Relaxed structures: In0.125Ga0.875As0.5625P0.4375/Al0.1875Ga0.8125As on GaAs(001)

Each layer is strained to the substrate's lattice, and an alloy is one quasirandom cell.

A superlattice of the two layers (Al4As39Ga40In4P9), relaxed in r2SCAN:
96
Lattice="7.9917 0 0 0 7.9917 0 0 0 33.688" pbc="T T T"
Ga 0.03 3.957 0.647
Ga 3.972 3.98 0.645
Ga 4.006 0.028 0.69
In 7.978 0.033 0.696
As 5.993 3.892 1.996
P 5.888 0.118 2.082
As 2.006 3.985 2.118
As 2.092 0.007 2.202
Ga 5.933 1.981 3.508
In 5.977 6.019 3.46
Ga 2.055 2.012 3.591
Ga 2.016 5.976 3.563
P 4.023 2.008 4.927
As 7.963 1.995 4.917
As 0.057 6 4.998
As 3.94 5.989 5.024
Ga 4.032 0.071 6.322
Ga 4.042 3.929 6.314
Ga 7.952 0.02 6.369
Ga 7.947 3.98 6.362
As 2.011 0.031 7.712
P 5.977 0.018 7.699
As 2.026 3.97 7.691
P 5.966 3.984 7.681
Ga 5.975 2.015 9.031
Ga 5.93 5.985 8.994
Ga 2.013 2.008 9.115
Ga 2.066 5.99 9.069
P 7.98 2.079 10.327
P 4.004 1.994 10.404
As 7.973 5.918 10.355
P 4.021 6.007 10.427
Ga 3.997 3.984 11.714
Ga 4.031 0.024 11.76
In 7.96 0.065 11.822
Ga 0.004 3.93 11.759
As 5.978 3.893 13.119
P 5.874 0.112 13.209
As 2.019 3.975 13.174
As 2.112 0.006 13.27
Ga 5.908 1.982 14.628
Ga 2.028 5.964 14.613
In 5.978 6.014 14.587
Ga 2.071 2.013 14.655
P 3.996 2.01 16.047
As 7.982 1.987 15.98
As 0.094 5.994 16.079
As 3.915 5.976 16.124
Al 0.021 0.02 17.436
Ga 3.975 0.059 17.422
Ga 3.988 3.931 17.442
Ga 0.011 3.964 17.427
As 5.991 0.008 18.812
As 5.997 3.982 18.827
As 2.001 0.031 18.856
As 1.997 3.961 18.852
Ga 5.996 1.993 20.241
Ga 2.005 5.99 20.224
Ga 5.986 5.994 20.221
Ga 1.996 1.997 20.287
As 3.997 5.99 21.643
As 7.99 5.992 21.63
As 4.006 1.998 21.663
As 7.98 1.995 21.668
Al 7.988 4.002 23.049
Al 7.989 7.981 23.047
Ga 4 3.998 23.06
Ga 3.999 7.987 23.058
As 1.995 3.996 24.458
As 5.997 3.998 24.463
As 1.993 7.988 24.454
As 5.999 7.987 24.459
Ga 1.998 1.995 25.865
Ga 5.994 1.995 25.867
Ga 1.998 5.994 25.865
Ga 5.994 5.993 25.867
As 0 1.994 27.283
As 3.996 1.988 27.272
As 3.997 6.001 27.264
As 7.99 5.996 27.277
Ga 0 3.999 28.685
Ga 3.995 4.001 28.652
Ga 4 7.984 28.691
Al 7.987 7.987 28.691
As 2.019 4.01 30.071
As 5.972 4.002 30.073
As 1.998 7.977 30.09
As 5.994 7.986 30.111
Ga 2.02 2.004 31.456
Ga 5.968 2.016 31.492
Ga 2.015 5.986 31.517
Ga 5.977 5.976 31.515
As 0.018 2.075 32.819
As 3.972 1.994 32.914
As 0 5.912 32.891
As 3.997 6.007 32.962
